Relaxed surfaces of FeTaO4 (P2/c)

Miller indices refer to the conventional cell with roughly a = 4.6 Å, b = 5.6 Å, c = 5.0 Å, beta = 89.9°. A slab's termination, or an adsorbate's site, needn't be the most stable one. Unless it was free, the lattice is the bulk crystal's, which may come from another functional.

A (010) slab with OH added as an adsorbate (8 Fe, 1 H, 33 O and 8 Ta atoms, net moment 1 μB), relaxed in r2SCAN with the first 30 atoms held:
50
Lattice="4.999 0 0 -0.0377 9.2958 0 0 0 24.8455" pbc="T T F"
O 2.721 1.178 6.209
O 4.759 3.47 6.209
O 2.702 5.826 6.209
O 4.74 8.118 6.209
Fe 1.24 2.324 6.698
Fe 1.222 6.972 6.698
Ta 3.749 0 7.258
Ta 3.73 4.648 7.258
O 0.342 1.065 7.756
O 2.138 3.583 7.756
O 0.323 5.713 7.756
O 2.12 8.231 7.756
O 2.873 1.043 8.983
O 4.607 3.605 8.983
O 2.854 5.691 8.983
O 4.588 8.253 8.983
Ta 1.25 0 9.405
Ta 1.231 4.648 9.405
Fe 3.74 2.324 10.196
Fe 3.721 6.972 10.196
O 0.409 1.249 10.537
O 2.071 3.399 10.537
O 0.391 5.896 10.537
O 2.052 8.047 10.537
O 2.909 1.249 11.808
O 4.571 3.399 11.808
O 2.89 5.896 11.808
O 4.552 8.047 11.808
Fe 1.24 2.324 12.149
Fe 1.222 6.972 12.149
Ta 3.723 9.287 12.933
Ta 3.714 4.653 12.972
O 0.343 5.721 13.329
O 0.282 1.149 13.42
O 2.118 8.208 13.391
O 2.111 3.615 13.451
O 2.948 5.756 14.545
O 4.698 8.186 14.468
O 4.727 3.572 14.631
O 2.974 0.861 14.697
Fe 4.542 1.815 15.166
Ta 1.25 4.795 15.177
Ta 1.595 8.733 15.288
Fe 4.175 6.854 15.589
O 0.995 6.801 15.799
O 0.666 0.751 16.195
O 2.144 3.86 16.36
O 2.95 8.001 16.381
H 3.75 4.657 16.527
O 4.53 5.264 16.535

A (010) slab with OH added as an adsorbate (8 Fe, 1 H, 33 O and 8 Ta atoms, net moment 1 μB), relaxed in r2SCAN with the first 30 atoms held:
50
Lattice="4.999 0 0 -0.0377 9.2958 0 0 0 24.8455" pbc="T T F"
O 2.721 1.178 6.209
O 4.759 3.47 6.209
O 2.702 5.826 6.209
O 4.74 8.118 6.209
Fe 1.24 2.324 6.698
Fe 1.222 6.972 6.698
Ta 3.749 0 7.258
Ta 3.73 4.648 7.258
O 0.342 1.065 7.756
O 2.138 3.583 7.756
O 0.323 5.713 7.756
O 2.12 8.231 7.756
O 2.873 1.043 8.983
O 4.607 3.605 8.983
O 2.854 5.691 8.983
O 4.588 8.253 8.983
Ta 1.25 0 9.405
Ta 1.231 4.648 9.405
Fe 3.74 2.324 10.196
Fe 3.721 6.972 10.196
O 0.409 1.249 10.537
O 2.071 3.399 10.537
O 0.391 5.896 10.537
O 2.052 8.047 10.537
O 2.909 1.249 11.808
O 4.571 3.399 11.808
O 2.89 5.896 11.808
O 4.552 8.047 11.808
Fe 1.24 2.324 12.149
Fe 1.222 6.972 12.149
Ta 3.645 4.587 12.929
Ta 3.83 0.074 12.978
O 2.185 8.175 13.348
O 0.45 1.092 13.414
O 2.02 3.631 13.355
O 0.27 5.698 13.362
O 4.755 8.216 14.537
O 2.977 0.959 14.585
O 4.472 3.633 14.63
O 2.812 5.667 14.655
Ta 1.11 4.826 15.004
Ta 1.476 9.141 15.055
Fe 3.811 7.006 15.586
Fe 4.817 2.387 15.924
O 1.392 3.36 16.167
O 0.236 5.962 16.171
O 2.368 7.989 16.197
O 0.564 0.873 16.345
H 2.674 2.74 16.761
O 3.549 2.382 17.092

A (010) slab with OH added as an adsorbate (8 Fe, 1 H, 33 O and 8 Ta atoms, net moment 1 μB), relaxed in r2SCAN with the first 30 atoms held:
50
Lattice="4.999 0 0 -0.0377 9.2958 0 0 0 24.8455" pbc="T T F"
O 2.721 1.178 6.209
O 4.759 3.47 6.209
O 2.702 5.826 6.209
O 4.74 8.118 6.209
Fe 1.24 2.324 6.698
Fe 1.222 6.972 6.698
Ta 3.749 0 7.258
Ta 3.73 4.648 7.258
O 0.342 1.065 7.756
O 2.138 3.583 7.756
O 0.323 5.713 7.756
O 2.12 8.231 7.756
O 2.873 1.043 8.983
O 4.607 3.605 8.983
O 2.854 5.691 8.983
O 4.588 8.253 8.983
Ta 1.25 0 9.405
Ta 1.231 4.648 9.405
Fe 3.74 2.324 10.196
Fe 3.721 6.972 10.196
O 0.409 1.249 10.537
O 2.071 3.399 10.537
O 0.391 5.896 10.537
O 2.052 8.047 10.537
O 2.909 1.249 11.808
O 4.571 3.399 11.808
O 2.89 5.896 11.808
O 4.552 8.047 11.808
Fe 1.24 2.324 12.149
Fe 1.222 6.972 12.149
Ta 3.819 0.041 12.939
Ta 3.666 4.605 12.95
O 0.284 5.722 13.341
O 2.168 8.236 13.335
O 2.052 3.591 13.381
O 0.371 1.148 13.478
O 4.728 8.229 14.548
O 2.977 0.983 14.617
O 4.543 3.636 14.605
O 2.775 5.693 14.585
Ta 1.098 4.772 15.076
Ta 1.434 9.105 15.098
Fe 4.344 1.997 15.528
Fe 3.764 6.966 15.567
O 0.189 5.975 16.158
O 2.354 7.983 16.229
O 0.642 0.977 16.257
O 1.688 3.683 16.41
H 2.42 3.068 16.745
O 3.652 2.342 16.949

A (010) slab (8 Fe, 32 O and 8 Ta atoms), relaxed in r2SCAN with the first 30 atoms held:
48
Lattice="4.999 0 0 -0.0377 9.2958 0 0 0 24.8455" pbc="T T F"
O 2.721 1.178 6.209
O 4.759 3.47 6.209
O 2.702 5.826 6.209
O 4.74 8.118 6.209
Fe 1.24 2.324 6.698
Fe 1.222 6.972 6.698
Ta 3.749 0 7.258
Ta 3.73 4.648 7.258
O 0.342 1.065 7.756
O 2.138 3.583 7.756
O 0.323 5.713 7.756
O 2.12 8.231 7.756
O 2.873 1.043 8.983
O 4.607 3.605 8.983
O 2.854 5.691 8.983
O 4.588 8.253 8.983
Ta 1.25 0 9.405
Ta 1.231 4.648 9.405
Fe 3.74 2.324 10.196
Fe 3.721 6.972 10.196
O 0.409 1.249 10.537
O 2.071 3.399 10.537
O 0.391 5.896 10.537
O 2.052 8.047 10.537
O 2.909 1.249 11.808
O 4.571 3.399 11.808
O 2.89 5.896 11.808
O 4.552 8.047 11.808
Fe 1.24 2.324 12.149
Fe 1.222 6.972 12.149
Ta 3.667 4.603 12.932
Ta 3.818 0.03 12.973
O 2.017 3.602 13.318
O 0.288 5.699 13.34
O 2.203 8.221 13.353
O 0.388 1.166 13.551
O 4.422 3.65 14.537
O 4.816 8.148 14.506
O 2.794 5.626 14.641
O 3.052 0.919 14.723
Ta 1.124 4.658 15.033
Ta 1.523 9.007 15.184
Fe 4.722 2.009 15.363
Fe 3.882 6.884 15.551
O 1.319 3.149 16.034
O 0.255 5.841 16.194
O 2.455 7.867 16.269
O 0.512 0.671 16.363

A (010) slab (8 Fe, 32 O and 8 Ta atoms), relaxed in HSE06+D4 with the first 30 atoms held:
48
Lattice="4.999 0 0 -0.0377 9.2958 0 0 0 24.8455" pbc="T T F"
O 2.721 1.178 6.209
O 4.759 3.47 6.209
O 2.702 5.826 6.209
O 4.74 8.118 6.209
Fe 1.24 2.324 6.698
Fe 1.222 6.972 6.698
Ta 3.749 0 7.258
Ta 3.73 4.648 7.258
O 0.342 1.065 7.756
O 2.138 3.583 7.756
O 0.323 5.713 7.756
O 2.12 8.231 7.756
O 2.873 1.043 8.983
O 4.607 3.605 8.983
O 2.854 5.691 8.983
O 4.588 8.253 8.983
Ta 1.25 0 9.405
Ta 1.231 4.648 9.405
Fe 3.74 2.324 10.196
Fe 3.721 6.972 10.196
O 0.409 1.249 10.537
O 2.071 3.399 10.537
O 0.391 5.896 10.537
O 2.052 8.047 10.537
O 2.909 1.249 11.808
O 4.571 3.399 11.808
O 2.89 5.896 11.808
O 4.552 8.047 11.808
Fe 1.24 2.324 12.149
Fe 1.222 6.972 12.149
Ta 3.749 0 12.927
Ta 3.73 4.648 12.927
O 0.369 1.037 13.349
O 2.112 3.61 13.349
O 0.35 5.685 13.349
O 2.093 8.258 13.349
O 2.837 1.061 14.563
O 4.642 3.587 14.563
O 2.819 5.709 14.563
O 4.623 8.235 14.563
Ta 1.25 0 15.059
Ta 1.231 4.648 15.059
Fe 3.74 2.324 15.601
Fe 3.721 6.972 15.601
O 0.22 1.176 16.099
O 2.26 3.472 16.099
O 0.202 5.824 16.099
O 2.241 8.12 16.099

A (010) slab with OH added as an adsorbate (8 Fe, 1 H, 33 O and 8 Ta atoms, net moment 1 μB), relaxed in HSE06+D4 with the first 30 atoms held:
50
Lattice="4.999 0 0 -0.0377 9.2958 0 0 0 24.8455" pbc="T T F"
O 2.721 1.178 6.209
O 4.759 3.47 6.209
O 2.702 5.826 6.209
O 4.74 8.118 6.209
Fe 1.24 2.324 6.698
Fe 1.222 6.972 6.698
Ta 3.749 0 7.258
Ta 3.73 4.648 7.258
O 0.342 1.065 7.756
O 2.138 3.583 7.756
O 0.323 5.713 7.756
O 2.12 8.231 7.756
O 2.873 1.043 8.983
O 4.607 3.605 8.983
O 2.854 5.691 8.983
O 4.588 8.253 8.983
Ta 1.25 0 9.405
Ta 1.231 4.648 9.405
Fe 3.74 2.324 10.196
Fe 3.721 6.972 10.196
O 0.409 1.249 10.537
O 2.071 3.399 10.537
O 0.391 5.896 10.537
O 2.052 8.047 10.537
O 2.909 1.249 11.808
O 4.571 3.399 11.808
O 2.89 5.896 11.808
O 4.552 8.047 11.808
Fe 1.24 2.324 12.149
Fe 1.222 6.972 12.149
Ta 3.642 4.584 12.917
Ta 3.831 0.074 12.965
O 2.022 3.638 13.34
O 0.264 5.696 13.348
O 2.189 8.176 13.335
O 0.445 1.09 13.402
O 4.759 8.22 14.51
O 2.969 0.953 14.555
O 4.479 3.637 14.605
O 2.808 5.661 14.627
Ta 1.107 4.83 14.975
Ta 1.474 9.143 15.024
Fe 3.806 7.008 15.541
Fe 4.826 2.398 15.896
O 1.393 3.362 16.128
O 0.227 5.96 16.133
O 2.365 7.99 16.156
O 0.556 0.882 16.303
H 2.683 2.743 16.71
O 3.56 2.405 17.047
